Relaxed structures: R-3m Bi2Se3(0001) on P-3m1 BaMg2As2(0001)

9 cells of Bi2Se3(0001) on 7 of BaMg2As2(0001), with [11-20] along [5-4-10]; the film is strained by −5.0% and −5.0% in the plane and +4.9% along its normal. The learned potential PET-MAD placed the film on the substrate, for up to three pairs of terminations. DFT then relaxed up to 6 Å on each side of the interface, with the rest of the substrate held and the rest of the film rigid, and the same atoms of each slab alone.

The interface (42 As, 21 Ba, 54 Bi, 42 Mg and 81 Se atoms), relaxed in r2SCAN+rVV10:
240
Lattice="-2.234 11.6083 0 -8.9361 -7.7389 0 0 0 64.8" pbc="T T F"
Mg -8.941 -2.578 6.674
Mg -4.473 -2.578 6.674
Mg -6.707 1.292 6.674
Mg -2.239 1.292 6.674
Mg -8.941 5.161 6.674
Mg -4.473 5.161 6.674
Mg -2.239 9.03 6.674
As -8.939 -5.159 7.251
As -6.705 -1.289 7.251
As -2.237 -1.289 7.251
As -8.939 2.58 7.251
As -4.471 2.58 7.251
As -6.705 6.449 7.251
As -2.237 6.449 7.251
Ba -8.934 -7.734 9.448
Ba -6.7 -3.865 9.448
Ba -8.934 0.005 9.448
Ba -4.466 0.005 9.448
Ba -6.7 3.874 9.448
Ba -2.232 3.874 9.448
Ba -4.466 7.744 9.448
As -8.936 -2.58 11.554
As -4.468 -2.58 11.554
As -6.702 1.29 11.554
As -2.234 1.29 11.554
As -8.936 5.159 11.554
As -4.468 5.159 11.554
As -2.234 9.029 11.554
Mg -8.936 -5.159 12.352
Mg -6.702 -1.29 12.352
Mg -2.234 -1.29 12.352
Mg -8.936 2.58 12.352
Mg -4.468 2.58 12.352
Mg -6.702 6.449 12.352
Mg -2.234 6.449 12.352
Mg -8.936 -2.58 14.25
Mg -4.468 -2.58 14.25
Mg -6.702 1.29 14.25
Mg -2.234 1.29 14.25
Mg -8.936 5.159 14.25
Mg -4.468 5.159 14.25
Mg -2.234 9.029 14.25
As -8.936 -5.159 15.048
As -6.702 -1.29 15.048
As -2.234 -1.29 15.048
As -8.936 2.58 15.048
As -4.468 2.58 15.048
As -6.702 6.449 15.048
As -2.234 6.449 15.048
Ba -6.702 -3.869 17.165
Ba -8.936 0 17.165
Ba -4.468 0 17.165
Ba 0 0 17.165
Ba -6.702 3.869 17.165
Ba -2.234 3.869 17.165
Ba -4.468 7.739 17.165
As -8.936 -2.58 19.283
As -4.468 -2.58 19.283
As -6.702 1.29 19.283
As -2.234 1.29 19.283
As -8.936 5.159 19.283
As -4.468 5.159 19.283
As -2.234 9.029 19.283
Mg -8.936 -5.159 20.081
Mg -6.702 -1.29 20.081
Mg -2.234 -1.29 20.081
Mg -8.936 2.58 20.081
Mg -4.468 2.58 20.081
Mg -6.702 6.449 20.081
Mg -2.234 6.449 20.081
Mg -8.936 -2.58 21.979
Mg -4.468 -2.58 21.979
Mg -6.702 1.29 21.979
Mg -2.234 1.29 21.979
Mg -8.936 5.159 21.979
Mg -4.468 5.159 21.979
Mg -2.234 9.029 21.979
As -8.936 -5.159 22.777
As -6.702 -1.29 22.777
As -2.234 -1.29 22.777
As -8.936 2.58 22.777
As -4.468 2.58 22.777
As -6.702 6.449 22.777
As -2.234 6.449 22.777
Ba -6.699 -3.865 24.911
Ba -8.929 -0.001 24.89
Ba -4.468 0.004 24.895
Ba -0.006 0.006 24.907
Ba -6.703 3.866 24.909
Ba -2.244 3.866 24.891
Ba -4.468 7.75 24.892
As -8.946 -2.582 27.013
As -4.47 5.171 27.026
As -2.227 9.031 27.01
As -4.459 -2.551 27.06
As -6.691 1.275 27.056
As -2.259 1.293 27.066
As -8.939 5.163 27.093
Mg -2.232 6.457 27.705
Mg -8.992 -5.131 27.767
Mg -6.711 -1.302 27.763
Mg -2.205 -1.276 27.765
Mg -8.934 2.53 27.758
Mg -4.488 2.592 27.77
Mg -6.662 6.488 27.765
Se -8.985 5.341 30.25
Se -7.469 -2.393 30.321
Se -4.519 0.177 30.343
Se -8.281 1.48 30.324
Se -1.504 2.786 30.314
Se -5.271 4.02 30.295
Se -6 7.864 30.287
Se -3.044 10.512 30.323
Se -2.283 6.628 30.409
Bi -8.961 -6.656 32.02
Bi -5.981 -4.162 32.007
Bi -9.716 -2.849 32.034
Bi -3.01 -1.523 32.037
Bi -6.729 -0.288 32.044
Bi -10.471 1.074 32.037
Bi -3.81 2.329 32.04
Bi -7.527 3.623 32.008
Bi -4.557 6.181 32.025
Se -8.232 -4.549 34.044
Se -5.28 -1.956 34.022
Se -2.285 0.583 34.006
Se -5.989 1.917 34.018
Se -9.735 3.192 34.047
Se -2.995 4.47 34.043
Se -6.751 5.765 34.047
Se -3.794 8.324 34.041
Se -8.991 -0.653 34.051
Bi -7.494 -2.396 36.066
Bi -4.516 0.183 36.066
Bi -8.239 1.473 36.066
Bi -1.537 2.763 36.066
Bi -5.26 4.053 36.066
Bi -8.983 5.343 36.066
Bi -2.281 6.633 36.066
Bi -6.005 7.922 36.066
Bi -3.026 10.502 36.066
Se -8.984 -6.697 37.727
Se -6.005 -4.118 37.727
Se -9.728 -2.828 37.727
Se -3.026 -1.538 37.727
Se -6.75 -0.248 37.727
Se -10.473 1.041 37.727
Se -3.771 2.331 37.727
Se -7.494 3.621 37.727
Se -4.516 6.201 37.727
Se -8.238 -4.542 40.565
Se -5.259 -1.963 40.565
Se -8.983 -0.673 40.565
Se -2.281 0.617 40.565
Se -6.004 1.907 40.565
Se -9.727 3.197 40.565
Se -3.025 4.486 40.565
Se -6.749 5.776 40.565
Se -3.77 8.356 40.565
Bi -7.492 -2.392 42.224
Bi -4.514 0.188 42.224
Bi -8.237 1.477 42.224
Bi -1.535 2.767 42.224
Bi -5.258 4.057 42.224
Bi -8.982 5.347 42.224
Bi -2.28 6.637 42.224
Bi -6.003 7.926 42.224
Bi -3.024 10.506 42.224
Se -8.983 -6.695 44.249
Se -6.004 -4.116 44.249
Se -9.727 -2.826 44.249
Se -3.025 -1.536 44.249
Se -6.749 -0.246 44.249
Se -10.472 1.043 44.249
Se -3.77 2.333 44.249
Se -7.493 3.623 44.249
Se -4.515 6.203 44.249
Bi -8.239 -4.546 46.274
Bi -5.26 -1.966 46.274
Bi -8.983 -0.676 46.274
Bi -2.281 0.613 46.274
Bi -6.005 1.903 46.274
Bi -9.728 3.193 46.274
Bi -3.026 4.483 46.274
Bi -6.75 5.773 46.274
Bi -3.771 8.352 46.274
Se -7.494 -2.398 47.934
Se -4.516 0.182 47.934
Se -8.239 1.471 47.934
Se -1.537 2.761 47.934
Se -5.26 4.051 47.934
Se -8.984 5.341 47.934
Se -2.282 6.63 47.934
Se -6.005 7.92 47.934
Se -3.026 10.5 47.934
Se -8.983 -6.692 50.773
Se -6.004 -4.112 50.773
Se -9.727 -2.823 50.773
Se -3.025 -1.533 50.773
Se -6.749 -0.243 50.773
Se -10.472 1.047 50.773
Se -3.77 2.337 50.773
Se -7.493 3.627 50.773
Se -4.515 6.206 50.773
Bi -8.237 -4.542 52.432
Bi -5.258 -1.962 52.432
Bi -8.982 -0.672 52.432
Bi -2.28 0.618 52.432
Bi -6.003 1.907 52.432
Bi -9.726 3.197 52.432
Bi -3.024 4.487 52.432
Bi -6.748 5.777 52.432
Bi -3.769 8.356 52.432
Se -7.489 -2.394 54.438
Se -4.51 0.186 54.438
Se -8.233 1.475 54.438
Se -1.531 2.765 54.438
Se -5.254 4.055 54.438
Se -8.978 5.345 54.438
Se -2.276 6.635 54.438
Se -5.999 7.925 54.438
Se -3.02 10.504 54.438
Bi -8.979 -6.692 56.457
Bi -6 -4.113 56.457
Bi -9.724 -2.823 56.457
Bi -3.022 -1.533 56.457
Bi -6.745 -0.243 56.457
Bi -10.468 1.047 56.457
Bi -3.766 2.336 56.457
Bi -7.49 3.626 56.457
Bi -4.511 6.206 56.457
Se -8.233 -4.544 58.104
Se -5.254 -1.965 58.104
Se -8.978 -0.675 58.104
Se -2.276 0.615 58.104
Se -5.999 1.905 58.104
Se -9.723 3.195 58.104
Se -3.02 4.484 58.104
Se -6.744 5.774 58.104
Se -3.765 8.354 58.104

The strained slab of R-3m Bi2Se3(0001) alone (54 Bi and 81 Se atoms), relaxed in r2SCAN+rVV10:
135
Lattice="-2.234 11.6083 0 -8.9361 -7.7389 0 0 0 40.96" pbc="T T F"
Se -7.498 -2.388 6.626
Se -4.519 0.194 6.624
Se -8.244 1.482 6.626
Se -1.541 2.769 6.625
Se -5.263 4.06 6.627
Se -8.989 5.351 6.625
Se -2.286 6.638 6.626
Se -6.009 7.933 6.625
Se -3.032 10.509 6.626
Bi -8.989 -6.689 8.272
Bi -6.009 -4.108 8.271
Bi -9.731 -2.82 8.273
Bi -3.03 -1.527 8.272
Bi -6.753 -0.239 8.271
Bi -10.476 1.051 8.271
Bi -3.773 2.34 8.272
Bi -7.498 3.631 8.272
Bi -4.518 6.21 8.271
Se -8.241 -4.543 10.294
Se -5.263 -1.961 10.293
Se -8.986 -0.673 10.294
Se -2.284 0.616 10.294
Se -6.007 1.908 10.292
Se -9.732 3.197 10.293
Se -3.029 4.485 10.294
Se -6.752 5.777 10.292
Se -3.775 8.356 10.293
Bi -7.498 -2.391 12.299
Bi -4.52 0.189 12.299
Bi -8.243 1.478 12.299
Bi -1.541 2.768 12.299
Bi -5.264 4.058 12.299
Bi -8.988 5.348 12.299
Bi -2.286 6.638 12.299
Bi -6.009 7.928 12.299
Bi -3.03 10.507 12.299
Se -8.988 -6.692 13.959
Se -6.009 -4.113 13.959
Se -9.732 -2.823 13.959
Se -3.03 -1.533 13.959
Se -6.754 -0.243 13.959
Se -10.477 1.047 13.959
Se -3.775 2.336 13.959
Se -7.498 3.626 13.959
Se -4.52 6.206 13.959
Se -8.242 -4.537 16.798
Se -5.264 -1.958 16.798
Se -8.987 -0.668 16.798
Se -2.285 0.622 16.798
Se -6.008 1.912 16.798
Se -9.732 3.202 16.798
Se -3.03 4.492 16.798
Se -6.753 5.781 16.798
Se -3.774 8.361 16.798
Bi -7.497 -2.387 18.457
Bi -4.518 0.193 18.457
Bi -8.241 1.483 18.457
Bi -1.539 2.772 18.457
Bi -5.263 4.062 18.457
Bi -8.986 5.352 18.457
Bi -2.284 6.642 18.457
Bi -6.007 7.932 18.457
Bi -3.029 10.511 18.457
Se -8.987 -6.69 20.482
Se -6.008 -4.111 20.482
Se -9.732 -2.821 20.482
Se -3.03 -1.531 20.482
Se -6.753 -0.241 20.482
Se -10.476 1.049 20.482
Se -3.774 2.339 20.482
Se -7.497 3.628 20.482
Se -4.519 6.208 20.482
Bi -8.243 -4.541 22.506
Bi -5.264 -1.961 22.506
Bi -8.988 -0.671 22.506
Bi -2.286 0.619 22.506
Bi -6.009 1.908 22.506
Bi -9.732 3.198 22.506
Bi -3.03 4.488 22.506
Bi -6.754 5.778 22.506
Bi -3.775 8.357 22.506
Se -7.498 -2.393 24.167
Se -4.52 0.187 24.167
Se -8.243 1.476 24.167
Se -1.541 2.766 24.167
Se -5.264 4.056 24.167
Se -8.988 5.346 24.167
Se -2.286 6.636 24.167
Se -6.009 7.926 24.167
Se -3.03 10.505 24.167
Se -8.987 -6.687 27.005
Se -6.008 -4.107 27.005
Se -9.732 -2.817 27.005
Se -3.03 -1.528 27.005
Se -6.753 -0.238 27.005
Se -10.476 1.052 27.005
Se -3.774 2.342 27.005
Se -7.498 3.632 27.005
Se -4.519 6.211 27.005
Bi -8.241 -4.536 28.664
Bi -5.263 -1.957 28.664
Bi -8.986 -0.667 28.664
Bi -2.284 0.623 28.664
Bi -6.007 1.913 28.664
Bi -9.731 3.202 28.664
Bi -3.029 4.492 28.664
Bi -6.752 5.782 28.664
Bi -3.773 8.362 28.664
Se -7.493 -2.389 30.67
Se -4.514 0.191 30.67
Se -8.237 1.481 30.67
Se -1.535 2.771 30.67
Se -5.259 4.06 30.67
Se -8.982 5.35 30.67
Se -2.28 6.64 30.67
Se -6.003 7.93 30.67
Se -3.025 10.509 30.67
Bi -8.983 -6.687 32.689
Bi -6.004 -4.107 32.689
Bi -9.728 -2.818 32.689
Bi -3.026 -1.528 32.689
Bi -6.749 -0.238 32.689
Bi -10.473 1.052 32.689
Bi -3.77 2.342 32.689
Bi -7.494 3.632 32.689
Bi -4.515 6.211 32.689
Se -8.237 -4.539 34.336
Se -5.259 -1.959 34.336
Se -8.982 -0.67 34.336
Se -2.28 0.62 34.336
Se -6.003 1.91 34.336
Se -9.727 3.2 34.336
Se -3.025 4.49 34.336
Se -6.748 5.779 34.336
Se -3.769 8.359 34.336
